Relaxed structures from a DFT study of the Σ17 (530)[001] symmetric tilt grain boundary in fcc Au

They can include metastable forms and reference structures, such as a clean host or a free molecule. Learned potentials proposed many of the starting structures, and made any amorphous part.

One form of the boundary (Au68), relaxed in r2SCAN:
68
Lattice="4.1245 0 0 0 12.0248 0 0 0 24.756" pbc="T T T"
Au 3.093 7.124 0.18
Au 1.031 2.492 0.533
Au 3.093 9.89 0.884
Au 1.031 5.297 1.256
Au 3.093 0.715 1.604
Au 1.031 8.147 1.976
Au 3.093 3.52 2.327
Au 1.031 10.913 2.68
Au 3.093 6.401 2.952
Au 1.031 1.773 3.406
Au 3.093 9.132 3.821
Au 1.031 4.565 4.046
Au 3.093 0.03 4.346
Au 1.031 7.479 4.979
Au 3.093 2.784 5.249
Au 1.031 10.219 5.471
Au 3.093 5.691 5.616
Au 1.031 1.117 6.386
Au 1.031 3.926 6.906
Au 3.093 8.222 6.977
Au 3.093 11.35 6.991
Au 3.093 5.337 8.247
Au 3.093 2.209 8.261
Au 1.031 9.939 8.332
Au 1.031 7.13 8.852
Au 3.093 11.704 9.622
Au 1.031 4.207 9.766
Au 3.093 8.796 9.989
Au 1.031 1.467 10.259
Au 3.093 6.042 10.892
Au 1.031 10.578 11.191
Au 3.093 3.12 11.417
Au 1.031 7.785 11.832
Au 3.093 0.388 12.286
Au 1.031 4.901 12.558
Au 3.093 9.533 12.911
Au 1.031 2.135 13.262
Au 3.093 6.728 13.634
Au 1.031 11.31 13.982
Au 3.093 3.878 14.354
Au 1.031 8.505 14.705
Au 3.093 1.112 15.058
Au 1.031 5.624 15.33
Au 3.093 10.252 15.784
Au 1.031 2.892 16.199
Au 3.093 7.459 16.424
Au 1.031 11.995 16.724
Au 3.093 4.546 17.357
Au 1.031 9.241 17.627
Au 3.093 1.806 17.85
Au 1.031 6.334 17.994
Au 3.093 10.908 18.764
Au 3.093 8.098 19.284
Au 1.031 0.675 19.369
Au 1.031 3.803 19.355
Au 1.031 6.687 20.625
Au 1.031 9.815 20.639
Au 3.093 2.086 20.71
Au 3.093 4.895 21.23
Au 1.031 0.321 22
Au 3.093 7.818 22.144
Au 1.031 3.229 22.367
Au 3.093 10.558 22.637
Au 1.031 5.983 23.27
Au 3.093 1.447 23.569
Au 1.031 8.905 23.795
Au 3.093 4.24 24.21
Au 1.031 11.637 24.664

One form of the boundary (Au70), relaxed in r2SCAN:
70
Lattice="4.1245 0 0 0 12.0248 0 0 0 25.4166" pbc="T T T"
Au 3.093 9.648 0.016
Au 1.031 5.142 0.152
Au 3.093 0.551 0.444
Au 3.093 3.426 1.145
Au 1.031 7.914 1.07
Au 1.031 10.711 1.68
Au 3.093 6.201 1.982
Au 1.031 1.684 2.052
Au 3.093 8.944 2.917
Au 1.031 4.439 3.016
Au 3.093 11.849 3.195
Au 3.093 2.772 4.111
Au 1.031 7.312 4.07
Au 1.031 10.055 4.593
Au 1.031 1 4.692
Au 3.093 5.526 4.686
Au 1.031 3.749 6.013
Au 3.093 8.168 6.013
Au 3.093 11.441 6.013
Au 1.031 1 7.333
Au 3.093 5.526 7.339
Au 1.031 10.055 7.433
Au 3.093 2.772 7.914
Au 1.031 7.312 7.956
Au 3.093 11.849 8.83
Au 1.031 4.439 9.009
Au 3.093 8.944 9.108
Au 1.031 1.684 9.974
Au 3.093 6.201 10.044
Au 1.031 10.711 10.345
Au 3.093 3.426 10.88
Au 1.031 7.914 10.955
Au 3.093 0.551 11.582
Au 1.031 5.142 11.873
Au 3.093 9.648 12.009
Au 1.031 2.376 12.725
Au 3.093 6.883 12.86
Au 1.031 11.474 13.152
Au 3.093 4.111 13.779
Au 1.031 8.599 13.854
Au 3.093 1.314 14.388
Au 1.031 5.823 14.69
Au 3.093 10.341 14.76
Au 1.031 3.08 15.626
Au 3.093 7.585 15.724
Au 1.031 0.176 15.903
Au 3.093 4.713 16.778
Au 1.031 9.253 16.82
Au 3.093 1.97 17.301
Au 1.031 6.499 17.394
Au 3.093 11.025 17.4
Au 1.031 0.584 18.721
Au 1.031 3.857 18.721
Au 3.093 8.276 18.721
Au 1.031 6.499 20.048
Au 3.093 11.025 20.042
Au 3.093 1.97 20.141
Au 1.031 9.253 20.622
Au 3.093 4.713 20.664
Au 1.031 0.176 21.539
Au 3.093 7.585 21.718
Au 1.031 3.08 21.816
Au 3.093 10.341 22.682
Au 1.031 5.823 22.752
Au 3.093 1.314 23.053
Au 1.031 8.599 23.588
Au 3.093 4.111 23.663
Au 1.031 11.474 24.29
Au 3.093 6.883 24.582
Au 1.031 2.376 24.717

One form of the boundary (Au72), relaxed in r2SCAN:
72
Lattice="4.1245 0 0 0 12.0248 0 0 0 26.0803" pbc="T T T"
Au 3.093 6.734 0.123
Au 1.031 2.133 0.516
Au 3.093 9.562 0.963
Au 1.031 4.965 1.242
Au 3.093 0.349 1.619
Au 1.031 7.831 1.847
Au 3.093 3.239 2.341
Au 1.031 10.6 2.784
Au 3.093 6.042 2.947
Au 1.031 1.508 3.262
Au 3.093 8.97 3.909
Au 1.031 4.286 4.167
Au 3.093 11.719 4.423
Au 1.031 7.194 4.515
Au 3.093 2.65 5.302
Au 3.093 5.465 5.807
Au 1.031 0.88 5.915
Au 1.031 9.75 5.89
Au 1.031 6.892 7.148
Au 1.031 3.738 7.173
Au 3.093 11.477 7.256
Au 3.093 8.663 7.761
Au 1.031 1.181 8.548
Au 3.093 5.706 8.641
Au 1.031 10.299 8.896
Au 3.093 2.958 9.154
Au 1.031 7.52 9.801
Au 3.093 0.03 10.117
Au 1.031 4.587 10.28
Au 3.093 9.251 10.723
Au 1.031 1.819 11.216
Au 3.093 6.362 11.444
Au 1.031 10.977 11.821
Au 3.093 3.55 12.101
Au 1.031 8.145 12.547
Au 3.093 0.721 12.94
Au 1.031 5.291 13.163
Au 3.093 9.892 13.556
Au 1.031 2.463 14.003
Au 3.093 7.06 14.282
Au 1.031 11.676 14.66
Au 3.093 4.193 14.888
Au 1.031 8.786 15.381
Au 3.093 1.425 15.824
Au 1.031 5.982 15.987
Au 3.093 10.517 16.302
Au 1.031 3.054 16.949
Au 3.093 7.739 17.207
Au 1.031 0.306 17.463
Au 3.093 4.831 17.555
Au 1.031 9.375 18.342
Au 1.031 6.56 18.848
Au 3.093 2.274 18.93
Au 3.093 11.145 18.955
Au 3.093 5.133 20.189
Au 3.093 8.287 20.213
Au 1.031 0.547 20.296
Au 1.031 3.362 20.801
Au 3.093 10.843 21.588
Au 1.031 6.318 21.681
Au 3.093 1.726 21.937
Au 1.031 9.067 22.194
Au 3.093 4.505 22.842
Au 1.031 11.995 23.157
Au 3.093 7.438 23.32
Au 1.031 2.774 23.763
Au 3.093 10.206 24.256
Au 1.031 5.663 24.484
Au 3.093 1.048 24.861
Au 1.031 8.475 25.141
Au 3.093 3.88 25.587
Au 1.031 11.304 25.98

One form of the boundary (Au142), relaxed in r2SCAN:
142
Lattice="8.249 0 0 0 12.0248 0 0 0 25.8356" pbc="T T T"
Au 1.034 3.399 0.296
Au 5.154 3.402 0.251
Au 7.218 10.732 0.678
Au 3.093 10.784 0.655
Au 1.089 6.191 0.942
Au 5.097 6.192 0.952
Au 3.101 1.684 1.159
Au 7.212 1.65 1.154
Au 1.057 9.05 1.796
Au 5.129 9.047 1.801
Au 7.212 4.408 2.074
Au 3.094 4.437 2.17
Au 1.025 11.868 2.283
Au 5.16 11.863 2.292
Au 7.219 7.305 2.464
Au 3.09 7.309 2.795
Au 1.019 2.821 3.267
Au 5.164 2.813 3.255
Au 7.219 9.953 3.645
Au 3.091 10.115 3.589
Au 3.089 1.02 3.797
Au 7.219 0.991 3.796
Au 0.984 5.634 3.763
Au 5.197 5.63 3.764
Au 3.097 3.788 5.115
Au 7.211 3.77 5.115
Au 7.211 7.378 5.115
Au 1.62 8.16 5.115
Au 4.553 8.156 5.115
Au 0.997 11.388 5.115
Au 5.189 11.386 5.115
Au 3.089 1.02 6.432
Au 7.219 0.991 6.433
Au 0.984 5.634 6.466
Au 5.197 5.63 6.465
Au 7.219 9.953 6.585
Au 3.091 10.115 6.64
Au 1.019 2.821 6.962
Au 5.164 2.813 6.974
Au 3.09 7.309 7.435
Au 7.219 7.305 7.766
Au 1.025 11.868 7.947
Au 5.16 11.863 7.938
Au 3.094 4.437 8.059
Au 7.212 4.408 8.155
Au 1.057 9.05 8.433
Au 5.129 9.047 8.429
Au 3.101 1.684 9.071
Au 7.212 1.65 9.075
Au 1.089 6.191 9.288
Au 5.097 6.192 9.278
Au 7.218 10.732 9.552
Au 3.093 10.784 9.574
Au 1.034 3.399 9.934
Au 5.154 3.402 9.979
Au 3.091 7.97 10.296
Au 7.225 7.964 10.43
Au 1.027 0.548 10.74
Au 5.16 0.528 10.731
Au 3.108 5.12 11.031
Au 7.201 5.138 11.016
Au 1.044 9.71 11.319
Au 5.144 9.708 11.318
Au 3.105 2.317 11.829
Au 7.205 2.315 11.828
Au 1.048 6.887 12.132
Au 5.141 6.905 12.116
Au 3.089 11.497 12.416
Au 7.222 11.477 12.407
Au 1.024 4.061 12.717
Au 5.158 4.055 12.852
Au 3.095 8.623 13.169
Au 7.215 8.626 13.213
Au 5.156 1.24 13.573
Au 1.031 1.293 13.595
Au 3.152 5.832 13.869
Au 7.16 5.834 13.859
Au 5.148 10.341 14.076
Au 1.037 10.375 14.072
Au 3.12 2.977 14.719
Au 7.192 2.975 14.714
Au 1.037 7.617 14.992
Au 5.155 7.588 15.088
Au 3.089 0.162 15.21
Au 7.224 0.157 15.201
Au 1.03 4.72 15.382
Au 5.159 4.716 15.713
Au 3.085 9.211 16.173
Au 7.23 9.204 16.185
Au 5.158 1.91 16.507
Au 1.03 2.072 16.562
Au 3.051 6.394 16.682
Au 7.265 6.39 16.681
Au 1.03 11.034 16.714
Au 5.16 11.005 16.715
Au 3.06 0.639 18.033
Au 7.252 0.636 18.033
Au 3.696 3.869 18.033
Au 6.629 3.865 18.033
Au 1.038 4.647 18.033
Au 5.152 8.237 18.033
Au 1.038 8.255 18.033
Au 5.16 11.005 19.35
Au 3.051 6.394 19.383
Au 7.265 6.39 19.384
Au 1.03 11.034 19.351
Au 1.03 2.072 19.503
Au 5.158 1.91 19.558
Au 3.085 9.211 19.892
Au 7.23 9.204 19.88
Au 5.159 4.716 20.352
Au 1.03 4.72 20.683
Au 3.089 0.162 20.855
Au 7.224 0.157 20.864
Au 5.155 7.588 20.977
Au 1.037 7.617 21.073
Au 3.12 2.977 21.346
Au 7.192 2.975 21.351
Au 5.148 10.341 21.989
Au 1.037 10.375 21.993
Au 3.152 5.832 22.196
Au 7.16 5.834 22.206
Au 5.156 1.24 22.492
Au 1.031 1.293 22.47
Au 3.095 8.623 22.896
Au 7.215 8.626 22.852
Au 5.158 4.055 23.213
Au 1.024 4.061 23.348
Au 3.089 11.497 23.649
Au 7.222 11.477 23.658
Au 1.048 6.887 23.933
Au 5.141 6.905 23.949
Au 3.105 2.317 24.236
Au 7.205 2.315 24.237
Au 1.044 9.71 24.746
Au 5.144 9.708 24.747
Au 3.108 5.12 25.034
Au 7.201 5.138 25.049
Au 1.027 0.548 25.325
Au 5.16 0.528 25.334
Au 7.225 7.964 25.635
Au 3.091 7.97 25.769

The cleaved cell (Au72), relaxed in r2SCAN:
72
Lattice="4.1245 0 0 0 12.0248 0 0 0 39.0803" pbc="T T F"
Au 1.033 1.11 7.104
Au 3.095 5.743 7.414
Au 1.033 10.293 7.638
Au 3.095 2.862 7.811
Au 1.033 7.499 8.073
Au 3.095 12.015 8.565
Au 1.033 4.571 8.822
Au 3.095 9.164 9.168
Au 1.033 1.865 9.776
Au 3.095 6.465 10.077
Au 1.033 11.051 10.393
Au 3.095 3.636 10.687
Au 1.033 8.228 11.023
Au 3.095 0.783 11.462
Au 1.033 5.364 11.742
Au 3.095 9.947 12.068
Au 1.033 2.54 12.554
Au 3.095 7.161 12.844
Au 1.033 11.756 13.195
Au 3.095 4.279 13.479
Au 1.033 8.886 13.926
Au 3.095 1.526 14.355
Au 1.033 6.089 14.549
Au 3.095 10.62 14.828
Au 1.033 3.176 15.511
Au 3.095 7.869 15.758
Au 1.033 0.424 15.988
Au 3.095 4.964 16.138
Au 1.033 9.507 16.94
Au 1.033 6.694 17.414
Au 3.095 2.4 17.492
Au 3.095 11.301 17.48
Au 1.033 0.674 18.837
Au 3.095 5.271 18.765
Au 3.095 8.388 18.767
Au 1.033 3.476 19.353
Au 3.095 10.935 20.107
Au 1.033 6.407 20.271
Au 3.095 1.816 20.507
Au 1.033 9.158 20.765
Au 3.095 4.573 21.407
Au 1.033 0.037 21.688
Au 3.095 7.495 21.894
Au 1.033 2.833 22.326
Au 3.095 10.25 22.767
Au 1.033 5.705 23.059
Au 3.095 1.09 23.419
Au 1.033 8.501 23.721
Au 3.095 3.886 24.159
Au 1.033 11.331 24.497
Au 3.095 6.74 24.79
Au 1.033 2.125 25.198
Au 3.095 9.548 25.54
Au 1.033 4.952 25.871
Au 3.095 0.358 26.254
Au 1.033 7.783 26.556
Au 3.095 3.164 26.992
Au 1.033 10.599 27.325
Au 3.095 6.001 27.628
Au 1.033 1.431 28.059
Au 3.095 8.868 28.369
Au 1.033 4.246 28.684
Au 3.095 11.678 29.01
Au 1.033 7.087 29.312
Au 3.095 2.353 29.914
Au 1.033 9.782 30.251
Au 3.095 5.204 30.511
Au 1.033 0.68 30.986
Au 3.095 8.078 31.264
Au 1.033 3.485 31.431
Au 3.095 10.95 31.67
Au 1.033 6.323 31.976

The cleaved cell (Au72), relaxed in r2SCAN:
72
Lattice="4.1245 0 0 0 12.0248 0 0 0 39.0803" pbc="T T F"
Au 1.033 6.894 6.798
Au 3.095 11.439 7.171
Au 3.095 8.579 7.519
Au 1.033 1.135 7.972
Au 3.095 5.651 8.136
Au 1.033 10.229 8.577
Au 3.095 2.889 8.766
Au 1.033 7.508 9.457
Au 3.095 0.155 9.82
Au 1.033 4.615 9.761
Au 3.095 9.33 10.412
Au 1.033 1.915 10.748
Au 3.095 6.406 11.055
Au 1.033 11.076 11.491
Au 3.095 3.635 11.666
Au 1.033 8.218 12.173
Au 3.095 0.832 12.574
Au 1.033 5.365 12.748
Au 3.095 9.995 13.223
Au 1.033 2.562 13.58
Au 3.095 7.157 13.905
Au 1.033 11.786 14.317
Au 3.095 4.29 14.476
Au 1.033 8.897 15.002
Au 3.095 1.543 15.44
Au 1.033 6.095 15.583
Au 3.095 10.64 15.968
Au 1.033 3.191 16.542
Au 3.095 7.872 16.843
Au 1.033 0.452 17.122
Au 3.095 4.965 17.153
Au 1.033 9.492 18.007
Au 3.095 2.376 18.512
Au 1.033 6.664 18.457
Au 3.095 11.271 18.606
Au 3.095 5.212 19.788
Au 3.095 8.324 19.868
Au 1.033 0.606 19.97
Au 1.033 3.425 20.393
Au 3.095 10.876 21.238
Au 1.033 6.366 21.31
Au 3.095 1.774 21.559
Au 1.033 9.102 21.847
Au 3.095 4.541 22.428
Au 1.033 12.009 22.799
Au 3.095 7.451 22.978
Au 1.033 2.793 23.362
Au 3.095 10.175 23.911
Au 1.033 5.669 24.109
Au 3.095 1.033 24.498
Au 1.033 8.441 24.844
Au 3.095 3.855 25.169
Au 1.033 11.264 25.599
Au 3.095 6.712 25.885
Au 1.033 2.084 26.214
Au 3.095 9.471 26.715
Au 1.033 4.941 26.895
Au 3.095 0.283 27.346
Au 1.033 7.753 27.75
Au 3.095 3.144 27.972
Au 1.033 10.546 28.419
Au 3.095 6.01 28.696
Au 1.033 1.377 29.01
Au 1.033 4.244 29.642
Au 3.095 8.665 29.656
Au 3.095 11.496 30.223
Au 1.033 6.986 30.711
Au 3.095 2.291 30.839
Au 1.033 9.801 31.193
Au 3.095 5.196 31.461
Au 1.033 0.577 31.758
Au 1.033 3.445 32.282
